Relaxed structures from a DFT study of Cu on Si's site in SiC (P63mc)

They can include metastable forms and reference structures, such as a clean host or a free molecule. Learned potentials proposed many of the starting structures, and made any amorphous part.

A periodic cell (C200CuSi199, net moment 3 μB), relaxed in HSE06:
400
Lattice="15.3638 0 0 -7.6819 13.3055 0 0 0 20.1123" pbc="T T T"
Si 6.145 0 -0.002
Si 9.218 0 -0.002
Si 7.682 2.662 -0.002
Si 6.145 5.323 -0.001
Si 9.218 5.323 -0.001
Si -4.61 7.984 -0.001
Si 4.609 7.984 -0.001
Si 7.682 7.984 -0.001
Si -6.146 10.644 -0.001
Si -3.073 10.645 -0.002
Si 0 10.645 -0.002
Si 3.073 10.645 -0.002
Si 6.145 10.644 -0.001
C 0 -0.001 1.883
C 6.145 0 1.884
C 9.218 0 1.884
C -1.537 2.661 1.882
C 1.537 2.661 1.882
C 4.61 2.662 1.882
C 7.682 2.662 1.884
C 10.753 2.662 1.882
C -3.074 5.323 1.883
C 0 5.323 1.882
C 3.073 5.323 1.883
C 6.145 5.323 1.885
C 9.218 5.323 1.885
C -4.61 7.984 1.885
C -1.538 7.985 1.882
C 1.538 7.985 1.882
C 4.609 7.984 1.885
C 7.682 7.984 1.885
C -6.146 10.644 1.885
C -3.073 10.645 1.884
C 0 10.645 1.884
C 3.073 10.645 1.884
C 6.145 10.644 1.885
C -4.609 13.304 1.882
C 4.609 13.304 1.882
Si 0 1.773 2.51
Si 3.075 1.773 2.507
Si 6.146 1.774 2.512
Si 9.218 1.774 2.512
Si 12.288 1.773 2.507
Si -1.538 4.436 2.51
Si 1.537 4.436 2.51
Si 4.609 4.435 2.513
Si 7.682 4.435 2.514
Si 10.754 4.435 2.513
Si -3.073 7.097 2.513
Si 0 7.1 2.507
Si 3.073 7.097 2.513
Si 6.145 7.097 2.514
Si 9.218 7.097 2.514
Si -4.609 9.758 2.514
Si -1.537 9.758 2.512
Si 1.536 9.758 2.512
Si 4.609 9.758 2.514
Si 7.682 9.758 2.514
Si -6.146 12.419 2.513
Si -3.073 12.418 2.512
Si 0 12.419 2.513
Si 3.072 12.418 2.512
Si 6.145 12.419 2.513
C 0 1.773 4.401
C 3.08 1.77 4.395
C 6.146 1.774 4.404
C 9.217 1.774 4.404
C 12.284 1.77 4.395
C -1.538 4.436 4.401
C 1.537 4.436 4.401
C 4.609 4.435 4.406
C 7.682 4.435 4.406
C 10.755 4.435 4.406
C -3.073 7.096 4.406
C 0 7.105 4.395
C 3.072 7.096 4.406
C 6.145 7.096 4.406
C 9.218 7.096 4.406
C -4.609 9.758 4.406
C -1.537 9.759 4.404
C 1.536 9.759 4.404
C 4.609 9.758 4.406
C 7.682 9.758 4.406
C -6.146 12.419 4.406
C -3.072 12.418 4.404
C 0 12.419 4.405
C 3.072 12.418 4.404
C 6.145 12.419 4.406
Si 0 0.001 5.028
Si 3.073 0 5.026
Si 6.145 0 5.026
Si 9.218 0 5.026
Si 12.29 0 5.026
Si -1.537 2.661 5.012
Si 1.537 2.661 5.012
Si 4.61 2.661 5.026
Si 7.682 2.661 5.026
Si 10.753 2.661 5.026
Si -3.073 5.322 5.028
Si 0 5.323 5.012
Si 3.072 5.322 5.028
Si 6.145 5.322 5.027
Si 9.218 5.322 5.027
Si -4.609 7.984 5.027
Si -1.537 7.985 5.026
Si 1.536 7.985 5.026
Si 4.609 7.984 5.027
Si 7.682 7.984 5.027
Si -6.146 10.645 5.027
Si -3.073 10.645 5.026
Si 0 10.645 5.026
Si 3.072 10.645 5.026
Si 6.145 10.645 5.027
C 6.146 0 6.913
C 9.217 0 6.913
C 1.642 2.601 6.871
C 13.722 2.601 6.871
C 4.621 2.66 6.912
C 7.682 2.66 6.912
C 10.742 2.661 6.912
C 3.077 5.325 6.915
C 6.147 5.324 6.914
C 9.216 5.324 6.914
C 12.286 5.325 6.915
C 0 5.444 6.871
C -4.611 7.984 6.914
C -1.542 7.995 6.912
C 1.542 7.995 6.912
C 4.611 7.984 6.914
C 7.682 7.984 6.914
C -6.146 10.643 6.914
C -3.072 10.645 6.912
C 0 10.646 6.913
C 3.072 10.645 6.912
C 6.146 10.643 6.914
C -4.602 13.295 6.912
C 4.602 13.295 6.912
C 7.682 13.301 6.915
Si 1.535 0.874 7.549
Si 4.61 0.887 7.542
Si 7.682 0.887 7.542
Si 10.753 0.887 7.542
Si 13.828 0.874 7.549
Cu 0 3.548 7.535
Si 3.084 3.556 7.549
Si 6.15 3.551 7.544
Si 9.213 3.551 7.544
Si 12.28 3.556 7.549
Si -1.548 6.215 7.549
Si 1.548 6.215 7.549
Si 4.612 6.211 7.543
Si 7.682 6.211 7.543
Si 10.751 6.211 7.543
Si -3.077 8.874 7.544
Si 0 8.872 7.542
Si 3.077 8.874 7.544
Si 6.146 8.87 7.543
Si 9.217 8.87 7.543
Si -4.609 11.526 7.544
Si -1.536 11.532 7.542
Si 1.536 11.532 7.542
Si 4.608 11.526 7.544
Si 7.682 11.528 7.543
C 1.538 0.882 9.437
C 4.609 0.887 9.435
C 7.682 0.887 9.434
C 10.754 0.887 9.435
C 13.825 0.882 9.437
C 3.078 3.549 9.437
C 6.147 3.549 9.435
C 9.216 3.549 9.435
C 12.285 3.549 9.437
C -1.54 6.214 9.437
C 1.54 6.214 9.437
C 4.61 6.21 9.435
C 7.682 6.21 9.435
C 10.754 6.21 9.435
C -3.074 8.872 9.435
C 0 8.871 9.435
C 3.074 8.872 9.435
C 6.146 8.87 9.435
C 9.218 8.87 9.435
C -4.609 11.53 9.435
C -1.537 11.532 9.434
C 1.536 11.532 9.434
C 4.609 11.53 9.435
C 7.682 11.531 9.435
C 0 3.548 9.549
Si 0 -0.001 10.058
Si 6.146 0 10.056
Si 9.218 0 10.056
Si 1.548 2.655 10.057
Si 4.612 2.661 10.057
Si 7.682 2.661 10.056
Si 10.751 2.661 10.057
Si 13.816 2.655 10.057
Si -3.074 5.323 10.058
Si 0 5.336 10.057
Si 3.073 5.323 10.058
Si 6.146 5.323 10.056
Si 9.217 5.323 10.056
Si -4.61 7.984 10.056
Si -1.538 7.986 10.057
Si 1.537 7.986 10.057
Si 4.61 7.984 10.056
Si 7.682 7.984 10.056
Si -6.146 10.644 10.056
Si -3.073 10.645 10.056
Si 0 10.645 10.056
Si 3.072 10.645 10.056
Si 6.145 10.644 10.056
Si -4.607 13.303 10.057
Si 4.607 13.303 10.057
C 0 0 11.943
C 3.074 -0.001 11.943
C 6.146 0 11.942
C 9.218 0 11.942
C 12.289 -0.001 11.943
C 1.541 2.658 11.949
C 4.611 2.661 11.943
C 7.682 2.661 11.942
C 10.753 2.661 11.943
C 13.822 2.658 11.949
C -3.074 5.323 11.943
C 0 5.329 11.949
C 3.073 5.323 11.943
C 6.145 5.323 11.942
C 9.218 5.323 11.942
C -4.61 7.984 11.942
C -1.537 7.985 11.943
C 1.537 7.985 11.943
C 4.609 7.984 11.942
C 7.682 7.984 11.942
C -6.146 10.644 11.942
C -3.073 10.645 11.942
C 0 10.645 11.942
C 3.072 10.645 11.942
C 6.145 10.644 11.942
Si 0 1.774 12.57
Si 3.077 1.772 12.574
Si 6.146 1.774 12.571
Si 9.217 1.774 12.571
Si 12.287 1.772 12.574
Si -1.537 4.436 12.57
Si 1.536 4.436 12.571
Si 4.609 4.435 12.571
Si 7.682 4.435 12.571
Si 10.754 4.435 12.571
Si -3.073 7.097 12.571
Si 0 7.101 12.574
Si 3.073 7.097 12.571
Si 6.145 7.097 12.571
Si 9.218 7.097 12.571
Si -4.609 9.758 12.571
Si -1.537 9.759 12.571
Si 1.536 9.759 12.571
Si 4.609 9.758 12.571
Si 7.682 9.757 12.571
Si -6.145 12.418 12.571
Si -3.072 12.418 12.571
Si 0 12.419 12.571
Si 3.072 12.418 12.571
Si 6.145 12.418 12.571
C 0 1.774 14.463
C 3.074 1.773 14.465
C 6.146 1.774 14.463
C 9.218 1.774 14.463
C 12.289 1.773 14.465
C -1.537 4.436 14.463
C 1.536 4.436 14.463
C 4.609 4.435 14.463
C 7.682 4.435 14.463
C 10.754 4.435 14.463
C -3.073 7.097 14.463
C 0 7.098 14.465
C 3.072 7.097 14.463
C 6.145 7.097 14.463
C 9.218 7.097 14.463
C -4.609 9.758 14.463
C -1.537 9.758 14.463
C 1.536 9.758 14.463
C 4.609 9.758 14.463
C 7.682 9.758 14.463
C -6.146 12.419 14.463
C -3.073 12.418 14.463
C 0 12.419 14.462
C 3.072 12.418 14.463
C 6.145 12.419 14.463
Si 0 0 15.083
Si 3.073 -0.001 15.084
Si 6.146 0 15.084
Si 9.218 0 15.084
Si 12.29 -0.001 15.084
Si -1.537 2.661 15.083
Si 1.537 2.661 15.083
Si 4.61 2.661 15.084
Si 7.682 2.661 15.084
Si 10.754 2.661 15.084
Si -3.073 5.322 15.083
Si 0 5.323 15.083
Si 3.073 5.323 15.083
Si 6.145 5.323 15.084
Si 9.218 5.323 15.084
Si -4.61 7.984 15.084
Si -1.537 7.984 15.084
Si 1.537 7.984 15.084
Si 4.609 7.984 15.084
Si 7.682 7.984 15.084
Si -6.146 10.644 15.084
Si -3.073 10.645 15.084
Si 0 10.645 15.084
Si 3.072 10.645 15.084
Si 6.145 10.644 15.084
C 0 0 16.969
C 3.073 0 16.97
C 6.145 0 16.97
C 9.218 0 16.97
C 12.291 0 16.97
C -1.537 2.661 16.969
C 1.536 2.661 16.969
C 4.609 2.661 16.97
C 7.682 2.661 16.969
C 10.754 2.661 16.97
C -3.073 5.323 16.969
C 0 5.323 16.969
C 3.073 5.323 16.969
C 6.145 5.323 16.969
C 9.218 5.323 16.969
C -4.61 7.984 16.969
C -1.537 7.984 16.97
C 1.536 7.984 16.97
C 4.609 7.984 16.969
C 7.682 7.984 16.97
C -6.146 10.644 16.969
C -3.073 10.645 16.969
C 0 10.645 16.97
C 3.073 10.645 16.969
C 6.145 10.644 16.969
Si 1.536 0.887 17.597
Si 4.609 0.887 17.598
Si 7.682 0.887 17.598
Si 10.754 0.887 17.598
Si 13.827 0.887 17.597
Si 0 3.548 17.597
Si 3.073 3.548 17.598
Si 6.146 3.549 17.598
Si 9.218 3.549 17.598
Si 12.291 3.548 17.597
Si -1.537 6.21 17.597
Si 1.536 6.21 17.597
Si 4.609 6.21 17.598
Si 7.682 6.21 17.598
Si 10.754 6.21 17.598
Si -3.073 8.871 17.598
Si 0 8.871 17.598
Si 3.073 8.871 17.598
Si 6.145 8.871 17.598
Si 9.218 8.871 17.598
Si -4.61 11.531 17.598
Si -1.537 11.532 17.598
Si 1.536 11.532 17.598
Si 4.609 11.531 17.598
Si 7.682 11.531 17.598
C 1.536 0.887 19.489
C 4.609 0.887 19.489
C 7.682 0.887 19.49
C 10.754 0.887 19.489
C 13.827 0.887 19.489
C 0 3.548 19.488
C 3.073 3.549 19.489
C 6.146 3.549 19.489
C 9.218 3.549 19.489
C 12.291 3.549 19.489
C -1.537 6.21 19.489
C 1.536 6.21 19.489
C 4.609 6.21 19.49
C 7.682 6.21 19.49
C 10.754 6.21 19.49
C -3.074 8.871 19.489
C 0 8.871 19.489
C 3.073 8.871 19.489
C 6.145 8.87 19.49
C 9.218 8.87 19.49
C -4.61 11.531 19.489
C -1.537 11.532 19.49
C 1.536 11.532 19.49
C 4.609 11.531 19.489
C 7.682 11.531 19.49
Si 0 0 20.11
Si 3.072 -0.001 20.109
Si 12.291 -0.001 20.109
Si -1.537 2.661 20.109
Si 1.536 2.661 20.109
Si 4.61 2.662 20.109
Si 10.754 2.662 20.109
Si -3.073 5.323 20.11
Si 0 5.323 20.109
Si 3.073 5.323 20.11
Si -1.537 7.984 20.109
Si 1.537 7.984 20.109

A periodic cell (C200CuSi199, charge -1, net moment 2 μB), relaxed in HSE06:
400
Lattice="15.3638 0 0 -7.6819 13.3055 0 0 0 20.1123" pbc="T T T"
Si 0 -0.001 -0.002
Si 6.145 0 -0.001
Si 9.218 0 -0.001
Si 7.682 2.662 -0.001
Si -3.074 5.323 -0.002
Si 3.073 5.323 -0.002
Si 6.146 5.323 0
Si 9.218 5.323 0
Si -4.61 7.984 0
Si 4.609 7.984 0
Si 7.682 7.984 0
Si -6.146 10.644 0
Si -3.074 10.644 -0.001
Si 0 10.644 -0.001
Si 3.073 10.644 -0.001
Si 6.145 10.644 0
C 6.145 0 1.884
C 9.218 0 1.884
C 1.537 2.661 1.878
C 4.612 2.663 1.879
C 7.682 2.662 1.884
C 10.752 2.663 1.879
C 13.826 2.661 1.878
C -3.074 5.323 1.881
C 0 5.324 1.878
C 3.074 5.323 1.881
C 6.146 5.323 1.885
C 9.218 5.323 1.885
C -4.61 7.984 1.885
C -1.539 7.985 1.879
C 1.539 7.985 1.879
C 4.609 7.984 1.885
C 7.682 7.984 1.886
C -6.146 10.644 1.885
C -3.073 10.644 1.884
C 0 10.645 1.884
C 3.073 10.645 1.884
C 6.145 10.644 1.885
C -7.682 13.304 1.881
C -4.609 13.303 1.879
C 4.609 13.303 1.879
Si 0 1.774 2.51
Si 3.076 1.772 2.506
Si 6.145 1.775 2.514
Si 9.218 1.775 2.514
Si 12.287 1.772 2.506
Si -1.537 4.436 2.51
Si 1.537 4.436 2.51
Si 4.608 4.435 2.514
Si 7.682 4.435 2.515
Si 10.755 4.435 2.514
Si -3.072 7.096 2.514
Si 0 7.101 2.506
Si 3.072 7.096 2.514
Si 6.145 7.096 2.516
Si 9.218 7.096 2.516
Si -4.609 9.758 2.515
Si -1.537 9.757 2.514
Si 1.536 9.757 2.514
Si 4.609 9.758 2.515
Si 7.682 9.758 2.516
Si -6.146 12.42 2.514
Si -3.074 12.419 2.514
Si 0 12.419 2.515
Si 3.073 12.419 2.514
Si 6.145 12.42 2.514
C 0 1.772 4.393
C 3.081 1.769 4.384
C 6.146 1.775 4.405
C 9.217 1.775 4.405
C 12.282 1.769 4.384
C -1.538 4.436 4.393
C 1.538 4.436 4.393
C 4.608 4.435 4.405
C 7.682 4.436 4.406
C 10.755 4.435 4.405
C -3.073 7.096 4.405
C 0 7.106 4.384
C 3.072 7.096 4.405
C 6.145 7.096 4.406
C 9.218 7.096 4.406
C -4.61 9.757 4.406
C -1.537 9.758 4.405
C 1.537 9.758 4.405
C 4.609 9.757 4.406
C 7.682 9.758 4.406
C -6.146 12.419 4.405
C -3.073 12.418 4.405
C 0 12.419 4.405
C 3.072 12.418 4.405
C 6.145 12.419 4.405
Si 0 0.007 5.029
Si 3.072 0.005 5.026
Si 6.145 0.001 5.027
Si 9.219 0.001 5.027
Si 12.291 0.005 5.026
Si -1.537 2.661 5.018
Si 1.537 2.661 5.017
Si 4.605 2.659 5.026
Si 7.682 2.661 5.028
Si 10.758 2.659 5.026
Si -3.067 5.319 5.029
Si 0 5.323 5.018
Si 3.067 5.319 5.029
Si 6.144 5.321 5.029
Si 9.22 5.321 5.029
Si -4.608 7.983 5.029
Si -1.533 7.981 5.026
Si 1.532 7.981 5.026
Si 4.607 7.983 5.029
Si 7.682 7.984 5.029
Si -6.146 10.647 5.029
Si -3.073 10.645 5.028
Si 0 10.644 5.027
Si 3.072 10.645 5.028
Si 6.145 10.647 5.029
C 1.622 2.612 6.849
C 13.741 2.612 6.85
C 0 5.421 6.85
C 6.145 0 6.913
C 9.218 0 6.913
C 4.616 2.662 6.913
C 7.682 2.661 6.914
C 10.747 2.662 6.913
C -3.074 5.323 6.914
C 3.074 5.323 6.914
C 6.146 5.323 6.914
C 9.218 5.323 6.914
C -4.61 7.983 6.914
C -1.541 7.99 6.913
C 1.54 7.99 6.913
C 4.61 7.983 6.914
C 7.682 7.984 6.914
C -6.146 10.644 6.914
C -3.073 10.645 6.914
C 0 10.645 6.913
C 3.073 10.645 6.914
C 6.146 10.644 6.914
C -7.682 13.304 6.914
C -4.606 13.299 6.913
C 4.605 13.299 6.913
Si 1.531 0.898 7.544
Si 4.606 0.889 7.541
Si 7.682 0.887 7.541
Si 10.757 0.889 7.541
Si 13.833 0.898 7.544
Si 3.061 3.548 7.544
Si 6.145 3.549 7.543
Si 9.218 3.549 7.543
Si 12.303 3.548 7.544
Si -1.53 6.199 7.544
Si 1.53 6.2 7.544
Si 4.605 6.207 7.543
Si 7.682 6.209 7.542
Si 10.758 6.207 7.543
Si -3.073 8.87 7.543
Si 0 8.867 7.541
Si 3.073 8.87 7.543
Si 6.145 8.871 7.542
Si 9.218 8.871 7.542
Si -4.61 11.532 7.543
Si -1.537 11.532 7.541
Si 1.536 11.532 7.541
Si 4.609 11.532 7.543
Si 7.682 11.536 7.543
Cu 0 3.548 7.595
C 1.536 0.891 9.438
C 4.609 0.887 9.435
C 7.682 0.887 9.434
C 10.755 0.887 9.435
C 13.827 0.891 9.438
C 3.069 3.546 9.438
C 6.145 3.548 9.435
C 9.218 3.548 9.435
C 12.294 3.546 9.438
C -1.533 6.208 9.438
C 1.533 6.208 9.438
C 4.608 6.209 9.436
C 7.682 6.209 9.435
C 10.756 6.209 9.436
C -3.073 8.87 9.435
C 0 8.87 9.435
C 3.072 8.87 9.435
C 6.145 8.871 9.435
C 9.218 8.871 9.435
C -4.609 11.532 9.435
C -1.537 11.532 9.434
C 1.536 11.532 9.434
C 4.609 11.532 9.435
C 7.682 11.533 9.436
C -0.001 3.548 9.591
Si 0 0.009 10.053
Si 3.068 0.005 10.054
Si 6.144 0.001 10.054
Si 9.22 0.001 10.054
Si 12.296 0.005 10.054
Si -1.517 2.673 10.073
Si 1.516 2.673 10.073
Si 4.602 2.663 10.054
Si 7.682 2.662 10.054
Si 10.761 2.663 10.054
Si -3.065 5.318 10.053
Si 0 5.299 10.073
Si 3.065 5.318 10.053
Si 6.143 5.322 10.054
Si 9.22 5.322 10.054
Si -4.608 7.982 10.054
Si -1.535 7.977 10.054
Si 1.534 7.977 10.054
Si 4.608 7.982 10.054
Si 7.682 7.984 10.054
Si -6.146 10.647 10.054
Si -3.074 10.644 10.054
Si 0 10.643 10.054
Si 3.073 10.644 10.054
Si 6.146 10.647 10.054
C 0 0.001 11.944
C 3.074 -0.001 11.944
C 6.146 0 11.942
C 9.218 0 11.942
C 12.289 -0.001 11.944
C 4.61 2.66 11.944
C 7.682 2.661 11.942
C 10.753 2.66 11.944
C -3.072 5.322 11.944
C 3.072 5.322 11.944
C 6.145 5.322 11.942
C 9.218 5.322 11.942
C -4.609 7.983 11.942
C -1.536 7.986 11.944
C 1.536 7.986 11.944
C 4.609 7.983 11.942
C 7.682 7.984 11.942
C -6.146 10.645 11.942
C -3.073 10.645 11.942
C 0 10.645 11.942
C 3.072 10.645 11.942
C 6.145 10.645 11.942
C 1.552 2.652 11.97
C 13.812 2.652 11.97
C 0 5.34 11.97
Si 0 1.778 12.575
Si 3.076 1.772 12.581
Si 6.145 1.775 12.569
Si 9.218 1.775 12.569
Si 12.288 1.772 12.581
Si -1.533 4.433 12.575
Si 1.533 4.433 12.575
Si 4.606 4.434 12.569
Si 7.682 4.435 12.569
Si 10.757 4.434 12.569
Si -3.071 7.095 12.569
Si 0 7.1 12.581
Si 3.07 7.095 12.569
Si 6.145 7.096 12.569
Si 9.219 7.096 12.569
Si -4.609 9.758 12.569
Si -1.537 9.757 12.569
Si 1.537 9.757 12.569
Si 4.609 9.758 12.569
Si 7.682 9.758 12.569
Si -6.146 12.421 12.569
Si -3.074 12.419 12.569
Si 0 12.419 12.569
Si 3.073 12.419 12.569
Si 6.146 12.421 12.569
C 0 1.773 14.47
C 3.078 1.771 14.473
C 6.146 1.774 14.463
C 9.217 1.774 14.463
C 12.285 1.771 14.473
C -1.538 4.436 14.47
C 1.537 4.436 14.47
C 4.609 4.435 14.464
C 7.682 4.435 14.462
C 10.754 4.435 14.464
C -3.073 7.097 14.464
C 0 7.103 14.473
C 3.072 7.097 14.464
C 6.145 7.096 14.462
C 9.218 7.096 14.462
C -4.609 9.758 14.462
C -1.537 9.759 14.463
C 1.536 9.759 14.463
C 4.609 9.758 14.462
C 7.682 9.758 14.462
C -6.145 12.419 14.464
C -3.072 12.418 14.463
C 0 12.419 14.462
C 3.072 12.418 14.463
C 6.145 12.419 14.464
Si 0 0.001 15.084
Si 3.074 -0.001 15.086
Si 6.145 0 15.082
Si 9.218 0 15.082
Si 12.289 -0.001 15.086
Si 1.538 2.66 15.084
Si 4.611 2.661 15.086
Si 7.682 2.661 15.082
Si 10.753 2.661 15.086
Si 13.826 2.66 15.084
Si -3.073 5.322 15.084
Si 0 5.324 15.084
Si 3.072 5.322 15.084
Si 6.145 5.322 15.082
Si 9.218 5.322 15.082
Si -4.609 7.983 15.082
Si -1.537 7.985 15.086
Si 1.536 7.985 15.086
Si 4.608 7.983 15.082
Si 7.682 7.984 15.082
Si -6.146 10.645 15.082
Si -3.073 10.645 15.082
Si 0 10.645 15.082
Si 3.072 10.645 15.082
Si 6.145 10.645 15.082
C 0 -0.001 16.97
C 6.146 0 16.969
C 9.218 0 16.969
C -1.537 2.661 16.971
C 1.537 2.661 16.971
C 4.611 2.662 16.972
C 7.682 2.662 16.969
C 10.753 2.662 16.972
C -3.074 5.323 16.97
C 0 5.323 16.971
C 3.074 5.323 16.97
C 6.146 5.323 16.969
C 9.218 5.323 16.969
C -4.61 7.984 16.969
C -1.538 7.985 16.972
C 1.537 7.985 16.972
C 4.61 7.984 16.969
C 7.682 7.984 16.969
C -6.146 10.644 16.969
C -3.073 10.645 16.969
C 0 10.645 16.969
C 3.073 10.645 16.969
C 6.145 10.644 16.969
C -4.609 13.304 16.972
C 4.608 13.304 16.972
Si 1.536 0.887 17.598
Si 4.609 0.887 17.598
Si 7.682 0.887 17.598
Si 10.754 0.887 17.598
Si 13.827 0.887 17.598
Si 0 3.548 17.597
Si 3.073 3.549 17.598
Si 6.146 3.549 17.598
Si 9.217 3.549 17.598
Si 12.29 3.549 17.598
Si -1.537 6.21 17.598
Si 1.536 6.21 17.598
Si 4.609 6.21 17.598
Si 7.682 6.21 17.598
Si 10.754 6.21 17.598
Si -3.074 8.871 17.598
Si 0 8.871 17.598
Si 3.074 8.871 17.598
Si 6.145 8.87 17.598
Si 9.218 8.87 17.598
Si -4.61 11.531 17.598
Si -1.537 11.532 17.598
Si 1.536 11.532 17.598
Si 4.609 11.531 17.598
Si 7.682 11.531 17.598
C 1.536 0.886 19.488
C 4.609 0.887 19.489
C 7.682 0.888 19.49
C 10.754 0.887 19.489
C 13.827 0.886 19.488
C 0 3.548 19.487
C 3.073 3.549 19.488
C 6.147 3.549 19.489
C 9.217 3.549 19.489
C 12.29 3.549 19.488
C -1.537 6.21 19.488
C 1.537 6.21 19.488
C 4.61 6.21 19.489
C 7.682 6.21 19.49
C 10.753 6.21 19.489
C -3.075 8.871 19.489
C 0 8.871 19.489
C 3.074 8.871 19.489
C 6.146 8.87 19.49
C 9.218 8.87 19.49
C -4.61 11.53 19.489
C -1.537 11.532 19.49
C 1.536 11.532 19.49
C 4.609 11.53 19.489
C 7.682 11.53 19.489
Si 3.072 -0.001 20.109
Si 12.291 -0.001 20.109
Si -1.537 2.661 20.109
Si 1.536 2.661 20.109
Si 4.61 2.662 20.109
Si 10.753 2.662 20.109
Si 0 5.322 20.109
Si -1.538 7.984 20.109
Si 1.538 7.984 20.109
